Relaxed point defects in CuInS2 (I-42d)

Each is one defect in a periodic cell, named by the atoms that it adds and removes. Nearby atoms may have rearranged, and its site needn't be the most stable one. Unless it was free, the lattice is the bulk crystal's, which may come from another functional.

Cu in place of one In atom (Cu13In11S24, charge -2), relaxed in r2SCAN+rVV10:
48
Lattice="2.7482 -8.2446 -5.5453 2.7482 8.2446 -5.5453 8.2446 -2.7482 5.5453" pbc="T T T"
Cu 5.503 0.001 -11.074
Cu 5.468 2.716 -8.258
Cu 5.552 -2.712 -8.247
In 8.143 -0.066 -8.221
S 4.119 -3.98 -6.928
S 6.762 -1.445 -6.8
S 4.242 1.452 -6.811
Cu 8.195 -2.723 -5.572
Cu 2.806 2.725 -5.578
In 5.521 -5.5 -5.539
Cu 2.783 -2.715 -5.508
Cu 5.496 0.006 -5.532
In 10.965 -0.002 -5.517
Cu 8.193 2.7 -5.516
In 5.498 5.474 -5.536
S 4.043 -1.271 -4.283
S 6.951 1.26 -4.271
S 3.975 -6.86 -4.149
S 7.019 -4.111 -4.139
S 12.534 -4.133 -4.142
S 9.478 -1.416 -4.136
S 3.962 4.124 -4.134
In 5.419 -2.65 -2.861
In 5.563 2.655 -2.875
Cu 8.244 -5.502 -2.773
Cu 2.78 -0.055 -2.834
Cu 8.228 0.034 -2.831
In 10.995 2.736 -2.774
Cu 8.227 5.483 -2.777
In 11.096 -2.679 -2.677
S 9.607 -9.776 -1.383
S 6.864 -6.727 -1.394
S 4.145 -4.252 -1.402
S 9.631 -4.279 -1.4
S 1.385 -1.219 -1.395
S 6.875 -1.215 -1.401
S 4.114 1.22 -1.412
S 9.616 1.211 -1.385
S 6.833 4.262 -1.399
In 8.242 -2.754 -0.022
Cu 5.476 -0.006 -0.011
In 8.248 2.776 -0.008
S 9.789 -6.878 1.387
S 6.705 -4.138 1.373
S 4.251 -1.356 1.403
S 9.78 -1.376 1.373
S 6.715 1.367 1.373
In 8.255 -0.01 2.769

Cu in place of one In atom (Cu13In11S24, charge -1, atomic moments summing to 0.9 μB), relaxed in r2SCAN+rVV10:
48
Lattice="2.7482 -8.2446 -5.5453 2.7482 8.2446 -5.5453 8.2446 -2.7482 5.5453" pbc="T T T"
Cu 5.5 -0.001 -11.082
Cu 5.554 -2.708 -8.253
Cu 5.472 2.713 -8.269
In 8.157 -0.041 -8.238
S 4.121 -3.981 -6.931
S 6.752 -1.437 -6.809
S 4.258 1.441 -6.827
Cu 8.189 -2.717 -5.573
Cu 2.818 2.716 -5.584
In 5.516 -5.5 -5.534
Cu 2.79 -2.711 -5.509
Cu 5.505 0.01 -5.519
In 10.98 -0.001 -5.533
Cu 8.197 2.704 -5.52
In 5.498 5.483 -5.535
S 4.044 -1.28 -4.279
S 6.959 1.275 -4.257
S 3.968 -6.866 -4.156
S 12.533 -4.135 -4.15
S 7.015 -4.108 -4.137
S 9.479 -1.403 -4.139
S 3.959 4.122 -4.128
Cu 8.243 -5.501 -2.774
In 5.427 -2.657 -2.837
Cu 2.783 -0.046 -2.834
Cu 8.227 0.032 -2.825
In 5.548 2.656 -2.847
Cu 8.225 5.482 -2.78
In 11.078 -2.699 -2.693
S 9.609 -9.781 -1.39
S 6.863 -6.722 -1.389
S 4.138 -4.254 -1.396
S 9.627 -4.281 -1.401
S 1.384 -1.224 -1.397
S 6.87 -1.209 -1.391
S 4.108 1.213 -1.404
S 9.626 1.202 -1.386
S 6.827 4.276 -1.397
In 8.233 -2.762 -0.021
Cu 5.476 -0.002 0.001
In 8.241 2.767 -0.004
S 9.797 -6.882 1.384
S 6.7 -4.141 1.38
S 4.246 -1.356 1.411
S 9.782 -1.381 1.363
S 6.713 1.367 1.378
In 8.254 -5.508 2.762
In 8.254 -0.013 2.768

In in place of one S atom (Cu12In13S23, charge +1), loosely relaxed in r2SCAN+rVV10:
48
Lattice="2.7482 -8.2446 -5.5453 2.7482 8.2446 -5.5453 8.2446 -2.7482 5.5453" pbc="T T T"
Cu 5.638 -2.649 -8.367
In 8.132 -0.098 -8.142
Cu 5.193 3.034 -7.976
S 4.095 -3.77 -7.132
S 4.124 1.445 -6.855
S 6.914 -1.722 -6.725
In 5.366 -5.368 -5.721
Cu 2.772 -2.753 -5.567
In 5.562 -0.081 -5.471
In 10.946 -0.029 -5.517
Cu 2.776 2.769 -5.52
Cu 8.357 -2.921 -5.429
In 3.606 -6.874 -4.158
S 6.997 -4.225 -4.152
S 12.589 -4.076 -4.178
S 7.065 1.372 -4.152
S 4.017 4.15 -4.18
S 3.954 -1.408 -4.142
S 9.468 -1.423 -4.112
Cu 8.249 -5.527 -2.758
In 5.538 -2.773 -2.805
Cu 2.829 0.047 -2.786
Cu 8.247 -0.014 -2.761
In 5.533 2.757 -2.773
In 10.979 -2.802 -2.738
S 9.589 -9.688 -1.484
S 6.908 -6.754 -1.38
S 9.581 -4.301 -1.375
S 1.441 -1.195 -1.425
S 6.843 -1.205 -1.391
S 9.678 1.195 -1.418
S 4.133 1.282 -1.401
S 6.95 4.278 -1.405
S 4.158 -4.27 -1.34
Cu 10.695 5.245 -0.374
Cu 5.549 -5.544 -0.007
In 8.253 -2.703 -0.017
Cu 5.474 0.026 -0.03
In 8.292 2.718 -0.033
In 2.818 -2.685 0.056
S 6.709 1.409 1.33
S 9.823 -6.891 1.36
S 6.737 -4.125 1.352
S 9.806 -1.369 1.379
S 4.298 -1.286 1.422
In 8.266 -5.475 2.75
Cu 5.498 -2.749 2.687
In 8.281 0.081 2.694

In in place of one S atom (Cu12In13S23, charge +3), relaxed in r2SCAN+rVV10:
48
Lattice="2.7482 -8.2446 -5.5453 2.7482 8.2446 -5.5453 8.2446 -2.7482 5.5453" pbc="T T T"
Cu 5.537 -2.792 -8.326
In 8.359 -0.128 -8.199
Cu 5.184 3.078 -7.992
S 4.109 -3.904 -6.941
S 6.891 -1.623 -6.897
S 4.146 1.433 -6.942
In 5.612 -5.379 -5.664
Cu 2.798 2.746 -5.589
Cu 8.257 -2.826 -5.474
Cu 2.769 -2.722 -5.547
In 5.556 -0.054 -5.488
In 10.941 -0.001 -5.517
In 5.508 5.527 -5.5
S 3.961 -1.375 -4.153
S 7.069 1.367 -4.17
S 3.985 4.106 -4.184
In 3.422 -6.888 -4.121
S 7.033 -4.143 -4.09
S 12.549 -4.146 -4.139
S 9.437 -1.393 -4.148
Cu 8.288 -5.514 -2.753
In 10.927 -2.804 -2.773
In 5.498 -2.707 -2.753
Cu 2.809 0.048 -2.79
Cu 8.256 0.006 -2.775
In 5.537 2.745 -2.802
S 9.614 -9.696 -1.434
S 6.892 -6.695 -1.388
S 9.605 -4.298 -1.356
S 1.429 -1.194 -1.422
S 6.885 -1.188 -1.394
S 4.153 1.221 -1.394
S 9.664 1.2 -1.431
S 6.887 4.287 -1.391
S 4.147 -4.261 -1.342
Cu 10.676 5.193 -0.326
In 8.256 2.705 -0.062
Cu 5.531 -5.517 0.009
In 8.262 -2.701 -0.011
Cu 5.528 0.025 -0.019
S 9.805 -6.858 1.351
S 6.714 -4.098 1.354
S 9.842 -1.36 1.352
S 4.359 -1.346 1.363
S 6.731 1.401 1.368
Cu 5.505 -2.763 2.745
In 8.314 0.045 2.687
In 8.232 -5.458 2.754

In in place of one S atom (Cu12In13S23, charge -1), loosely relaxed in r2SCAN+rVV10:
48
Lattice="2.7482 -8.2446 -5.5453 2.7482 8.2446 -5.5453 8.2446 -2.7482 5.5453" pbc="T T T"
Cu 5.589 -2.705 -8.275
Cu 5.116 3.106 -7.845
S 4.191 -3.91 -6.972
S 6.978 -1.609 -6.858
S 4.063 1.458 -6.751
Cu 2.822 -2.767 -5.551
Cu 8.321 -2.841 -5.511
In 5.596 -0.106 -5.527
In 11.092 -0.043 -5.482
Cu 8.297 2.68 -5.534
Cu 2.711 2.776 -5.468
In 5.373 -5.658 -5.398
S 12.466 -4.294 -4.206
S 7.062 1.355 -4.154
S 3.981 4.139 -4.162
In 3.178 -6.91 -4.128
S 7.094 -4.172 -4.138
S 4.001 -1.402 -4.125
S 9.52 -1.411 -4.141
Cu 8.121 5.451 -2.905
In 5.569 -2.804 -2.804
In 11.073 -2.779 -2.79
Cu 8.263 -0.05 -2.789
Cu 2.827 0.028 -2.775
In 5.482 2.715 -2.79
In 5.375 -7.98 -2.749
Cu 8.288 -5.517 -2.736
In 10.941 2.824 -2.738
S 9.489 -9.785 -1.567
S 9.681 -4.278 -1.373
S 1.406 -1.17 -1.392
S 6.892 -1.239 -1.387
S 4.168 1.227 -1.392
S 9.636 1.183 -1.406
S 6.894 4.224 -1.41
S 7.022 -6.724 -1.274
S 4.168 -4.268 -1.316
Cu 10.571 5.133 -0.379
In 8.296 -2.741 -0.013
Cu 5.467 -0.051 -0.02
In 8.146 2.603 -0.017
In 2.771 -2.694 0.059
S 6.71 -4.107 1.345
S 9.778 -1.378 1.431
S 4.213 -1.3 1.416
S 6.673 1.283 1.413
S 9.796 -6.773 1.466
In 8.297 0.043 2.839

In in place of one S atom (Cu12In13S23, charge -3), loosely relaxed in r2SCAN+rVV10:
48
Lattice="2.7482 -8.2446 -5.5453 2.7482 8.2446 -5.5453 8.2446 -2.7482 5.5453" pbc="T T T"
Cu 5.628 -2.727 -8.306
Cu 5.114 3.058 -8.053
S 4.174 -3.855 -6.969
S 6.992 -1.603 -6.884
S 4.055 1.492 -6.787
In 5.61 -0.064 -5.593
Cu 8.4 -2.769 -5.545
Cu 2.807 -2.692 -5.541
In 5.374 -5.556 -5.304
In 3.255 -6.871 -4.168
S 12.445 -4.323 -4.193
S 7.173 -4.075 -4.157
S 9.563 -1.345 -4.165
S 7.073 1.369 -4.18
S 4.032 4.165 -4.21
S 4.036 -1.345 -4.142
In 5.387 -8.089 -2.961
In 5.556 -2.809 -2.802
In 11.078 -2.756 -2.816
Cu 8.271 -0.022 -2.805
Cu 2.841 0.05 -2.758
In 5.477 2.721 -2.8
Cu 8.259 5.395 -2.822
Cu 8.257 -5.511 -2.748
S 6.946 -6.778 -1.382
S 4.124 -4.334 -1.439
S 9.653 -4.247 -1.407
S 1.444 -1.16 -1.384
S 6.897 -1.209 -1.408
S 9.631 1.215 -1.426
S 4.151 1.28 -1.353
S 6.929 4.212 -1.411
Cu 10.686 5.114 -0.255
Cu 5.503 -5.596 -0.101
In 8.387 -8.206 0.002
In 2.911 -2.664 0.005
In 8.297 -2.711 -0.011
Cu 5.467 -0.047 -0.044
Cu 10.967 0.071 0.04
In 8.138 2.577 0.002
S 6.643 -4.1 1.196
S 9.699 -6.633 1.447
S 9.803 -1.348 1.423
S 4.374 -1.356 1.479
S 6.673 1.259 1.451
In 8.14 -5.283 2.804
In 8.317 0.017 2.896
S 6.835 -1.606 4.051

In in place of one S atom (Cu12In13S23, charge +2, atomic moments summing to 0.7 μB), loosely relaxed in r2SCAN+rVV10:
48
Lattice="2.7482 -8.2446 -5.5453 2.7482 8.2446 -5.5453 8.2446 -2.7482 5.5453" pbc="T T T"
Cu 5.608 -2.681 -8.349
In 8.242 -0.117 -8.175
Cu 5.174 3.046 -7.99
S 4.109 -3.82 -7.057
S 4.139 1.433 -6.886
S 6.923 -1.681 -6.789
In 5.466 -5.371 -5.69
Cu 2.768 -2.746 -5.56
Cu 2.789 2.758 -5.557
In 5.563 -0.073 -5.469
In 10.939 -0.026 -5.515
Cu 8.285 2.705 -5.542
Cu 8.321 -2.894 -5.436
S 12.577 -4.097 -4.17
S 7.064 1.368 -4.153
S 3.996 4.135 -4.18
In 3.546 -6.875 -4.14
S 7.002 -4.189 -4.125
S 3.95 -1.399 -4.147
S 9.458 -1.414 -4.115
Cu 8.257 -5.526 -2.757
In 5.508 -2.751 -2.776
Cu 2.825 0.049 -2.79
Cu 8.248 -0.011 -2.762
In 5.53 2.757 -2.787
In 10.963 -2.807 -2.746
S 9.604 -9.678 -1.465
S 6.897 -6.734 -1.381
S 9.586 -4.303 -1.371
S 1.438 -1.197 -1.424
S 6.854 -1.201 -1.391
S 9.67 1.198 -1.425
S 4.135 1.259 -1.395
S 6.925 4.286 -1.404
S 4.145 -4.278 -1.342
Cu 10.695 5.241 -0.359
In 8.254 -2.705 -0.012
Cu 5.497 0.033 -0.028
In 8.279 2.717 -0.049
In 2.792 -2.705 0.052
S 6.715 1.413 1.342
S 9.808 -6.879 1.351
S 6.721 -4.116 1.351
S 9.823 -1.365 1.365
S 4.328 -1.314 1.394
In 8.248 -5.467 2.748
Cu 5.509 -2.749 2.714
In 8.297 0.072 2.68

In in place of one S atom (Cu12In13S23, charge -2, atomic moments summing to 0.6 μB), loosely relaxed in r2SCAN+rVV10:
48
Lattice="2.7482 -8.2446 -5.5453 2.7482 8.2446 -5.5453 8.2446 -2.7482 5.5453" pbc="T T T"
Cu 5.596 -2.715 -8.303
Cu 5.156 3.06 -7.943
S 4.177 -3.891 -6.978
S 6.966 -1.624 -6.859
S 4.058 1.469 -6.763
Cu 8.289 2.679 -5.551
Cu 2.808 -2.755 -5.539
Cu 8.339 -2.829 -5.511
In 5.59 -0.094 -5.55
In 5.362 -5.618 -5.346
S 12.446 -4.302 -4.206
S 7.061 1.354 -4.161
S 3.99 4.132 -4.186
In 3.245 -6.892 -4.135
S 7.123 -4.142 -4.122
S 4.01 -1.394 -4.123
S 9.529 -1.394 -4.142
Cu 8.144 5.437 -2.861
In 5.375 -8.029 -2.822
In 5.547 -2.827 -2.789
In 11.073 -2.774 -2.79
Cu 2.825 0.025 -2.766
Cu 8.265 -0.038 -2.785
In 5.476 2.711 -2.795
Cu 8.272 -5.534 -2.724
S 9.506 -9.823 -1.527
S 9.665 -4.274 -1.376
S 1.406 -1.181 -1.397
S 6.89 -1.242 -1.399
S 4.155 1.248 -1.38
S 9.622 1.201 -1.401
S 6.895 4.208 -1.403
S 6.989 -6.753 -1.289
S 4.143 -4.281 -1.322
Cu 10.649 5.16 -0.296
In 2.797 -2.681 0.045
In 8.287 -2.738 -0.006
Cu 5.465 -0.06 -0.042
In 8.128 2.588 0.013
In 8.369 -8.264 0.063
Cu 10.945 0.029 0.058
S 6.681 -4.093 1.318
S 9.774 -1.375 1.436
S 4.263 -1.329 1.426
S 6.655 1.252 1.435
S 9.75 -6.72 1.471
In 8.169 -5.383 2.807
In 8.288 0.017 2.876

In in place of one Cu atom (Cu11In13S24, charge +2), relaxed in r2SCAN+rVV10:
48
Lattice="2.7482 -8.2446 -5.5453 2.7482 8.2446 -5.5453 8.2446 -2.7482 5.5453" pbc="T T T"
Cu 5.519 -2.792 -8.287
Cu 5.468 2.795 -8.272
In 8.311 -0.069 -8.236
S 4.106 -3.943 -6.91
S 6.844 -1.541 -6.929
S 4.132 1.541 -6.929
In 5.598 -5.412 -5.601
Cu 8.216 -2.748 -5.547
In 5.497 0.009 -5.531
In 10.936 0.065 -5.49
Cu 2.749 2.734 -5.544
Cu 8.235 2.741 -5.544
In 5.563 5.402 -5.485
S 3.964 -1.376 -4.17
S 9.433 -1.381 -4.181
S 7.04 1.37 -4.162
S 3.942 4.108 -4.164
S 4.075 -6.766 -4.066
S 12.401 -4.222 -4.071
S 7.05 -4.102 -4.131
Cu 8.25 -5.491 -2.771
In 5.503 -2.718 -2.773
Cu 2.796 0.035 -2.811
Cu 8.24 -0.013 -2.779
In 5.494 2.728 -2.8
In 10.922 2.678 -2.835
Cu 8.187 5.459 -2.826
In 10.903 -2.682 -2.688
S 9.524 -9.68 -1.505
S 1.481 -1.32 -1.489
S 6.873 -6.686 -1.394
S 4.15 -4.287 -1.401
S 9.602 -4.296 -1.373
S 6.879 -1.207 -1.385
S 4.131 1.209 -1.388
S 9.614 1.183 -1.383
S 6.835 4.296 -1.405
In 8.147 2.687 -0.091
Cu 10.982 -5.478 0.015
In 8.225 -2.752 -0.003
In 0.002 -0.002 0
Cu 5.511 0.003 -0.015
S 9.796 -6.868 1.382
S 6.692 -4.129 1.375
S 4.292 -1.356 1.359
S 9.787 -1.391 1.368
S 6.683 1.372 1.387
In 8.324 0.074 2.683

In in place of one Cu atom (Cu11In13S24, charge +1, atomic moments summing to 0.7 μB), relaxed in r2SCAN+rVV10:
48
Lattice="2.7482 -8.2446 -5.5453 2.7482 8.2446 -5.5453 8.2446 -2.7482 5.5453" pbc="T T T"
Cu 5.542 -2.803 -8.267
In 8.336 -0.038 -8.252
Cu 5.473 2.791 -8.268
S 4.129 -3.969 -6.887
S 6.881 -1.531 -6.94
S 4.122 1.542 -6.934
In 5.597 -5.438 -5.552
In 5.511 0.01 -5.56
Cu 2.746 -2.74 -5.53
Cu 8.235 -2.743 -5.545
In 10.956 0.055 -5.512
Cu 8.236 2.741 -5.533
In 5.538 5.41 -5.519
S 3.987 -1.372 -4.193
S 9.445 -1.374 -4.174
S 7.04 1.368 -4.161
S 3.934 4.107 -4.172
S 7.072 -4.086 -4.128
S 4.118 -6.74 -4.015
S 12.334 -4.298 -3.974
Cu 8.252 -5.493 -2.765
In 5.495 -2.732 -2.774
Cu 2.81 0.044 -2.838
Cu 8.242 -0.012 -2.777
In 5.487 2.734 -2.804
In 10.959 2.679 -2.831
Cu 8.177 5.471 -2.837
In 10.89 -2.715 -2.68
S 9.475 -9.61 -1.578
S 1.547 -1.367 -1.561
S 6.88 -6.672 -1.37
S 4.16 -4.29 -1.385
S 6.875 -1.214 -1.388
S 4.124 1.217 -1.397
S 9.605 1.205 -1.39
S 6.836 4.302 -1.418
S 9.573 -4.299 -1.327
In 8.151 2.714 -0.069
In 8.205 -2.745 0.031
Cu 5.495 -0.007 -0.03
Cu 10.978 -0.011 -0.012
In 10.968 5.469 -0.005
S 4.267 -1.364 1.333
S 9.805 -6.892 1.375
S 6.687 -4.14 1.398
S 9.777 -1.369 1.375
S 6.653 1.382 1.357
In 8.295 0.105 2.686

One Cu vacancy (Cu31In32S64, charge -1), relaxed in r2SCAN+rVV10:
127
Lattice="10.9928 10.9928 0 -10.9928 10.9928 0 0 10.9928 11.0905" pbc="T T T"
Cu 0.005 5.478 0.005
In 2.747 8.237 0.004
Cu -5.513 10.992 0.002
Cu 0.002 10.995 0.003
Cu 5.517 10.995 0.009
In -8.29 13.704 0.031
In -2.75 13.742 0.001
Cu 5.498 16.491 0.011
In -2.699 19.268 0.031
S -1.171 20.65 1.347
S -1.208 4.103 1.384
S -4.28 6.874 1.398
S 1.214 6.869 1.395
S -6.719 9.614 1.387
S -1.218 9.621 1.38
S 4.284 9.623 1.379
S -9.806 12.331 1.366
S -4.285 12.368 1.387
S 1.217 12.371 1.393
S 6.724 12.373 1.404
S -6.716 15.116 1.362
S -1.213 15.123 1.378
S 4.285 15.113 1.386
S -4.272 17.871 1.374
S 1.216 17.879 1.39
In -8.271 11.018 2.739
In -2.707 21.949 2.734
In -2.737 5.475 2.757
Cu -0.006 8.241 2.775
In -2.747 10.994 2.775
In 2.75 10.985 2.777
Cu -10.954 13.708 2.765
Cu -5.509 13.742 2.762
Cu -0.003 13.744 2.773
Cu 5.498 13.737 2.779
In -8.236 16.474 2.769
In -2.749 16.499 2.767
In 2.747 16.5 2.758
Cu -5.486 19.237 2.765
Cu 5.493 19.238 2.775
Cu -0.026 19.26 2.756
S -4.125 14.961 4.149
S -1.379 7.024 4.156
S -4.119 9.46 4.161
S 1.369 9.462 4.162
S -6.872 12.524 4.154
S -1.373 12.53 4.161
S 4.119 12.528 4.161
S -9.617 14.959 4.166
S 1.379 14.964 4.153
S 6.875 14.956 4.162
S -6.867 18.024 4.151
S -1.37 18.024 4.161
S 4.125 18.024 4.161
S -4.114 20.459 4.152
S 1.387 20.452 4.155
S -1.378 23.515 4.155
Cu -8.235 13.741 5.55
Cu -2.75 13.748 5.547
Cu 2.746 13.746 5.549
In -10.989 16.493 5.549
In -5.497 16.487 5.544
In -0.006 16.479 5.548
In 5.497 16.485 5.546
Cu -8.24 19.238 5.546
Cu -2.746 19.239 5.546
Cu 2.754 19.24 5.548
In -5.488 21.98 5.538
In 0.003 21.979 5.525
In 5.488 21.985 5.541
Cu -2.74 24.729 5.546
Cu -2.741 8.246 5.551
In -0.004 10.991 5.565
S -1.532 9.614 6.943
S -3.964 12.366 6.92
S 1.528 12.381 6.929
S -7.025 15.12 6.945
S -1.533 15.118 6.941
S 3.963 15.119 6.938
S -9.46 17.87 6.93
S -3.964 17.866 6.93
S 1.533 17.865 6.925
S 7.032 17.866 6.926
S -7.027 20.62 6.932
S -1.531 20.618 6.935
S 3.97 20.609 6.944
S -3.967 23.367 6.929
S 1.538 23.356 6.924
S -1.53 26.109 6.937
Cu -2.73 11.019 8.332
Cu 2.714 10.965 8.327
In -5.48 13.741 8.323
Cu -8.243 16.497 8.326
Cu -2.755 16.482 8.328
Cu 2.741 16.484 8.319
Cu 8.248 16.491 8.317
In -5.508 19.231 8.319
In -0.002 19.231 8.316
In 5.515 19.239 8.334
Cu -2.754 21.985 8.316
Cu 2.752 21.982 8.322
In -5.509 24.723 8.331
In 0.009 24.729 8.314
In -0.034 13.707 8.352
In -10.958 19.266 8.352
S -1.346 12.174 9.728
S -4.12 15.271 9.722
S 1.377 15.263 9.698
S -6.872 17.713 9.721
S -1.371 17.701 9.71
S 4.12 17.705 9.701
S -9.658 20.808 9.733
S -4.129 20.774 9.704
S 1.373 20.77 9.705
S 6.885 20.774 9.708
S -6.887 23.199 9.702
S -1.373 23.204 9.703
S 4.131 23.201 9.708
S -4.12 26.269 9.699
S 1.374 26.271 9.706
S -1.376 28.708 9.696
In -2.718 13.693 11.061
Cu 5.501 16.492 11.086
In -2.755 19.233 11.086
In -8.28 19.281 11.056
In 2.752 24.732 11.088
Cu 0.001 27.499 11.089
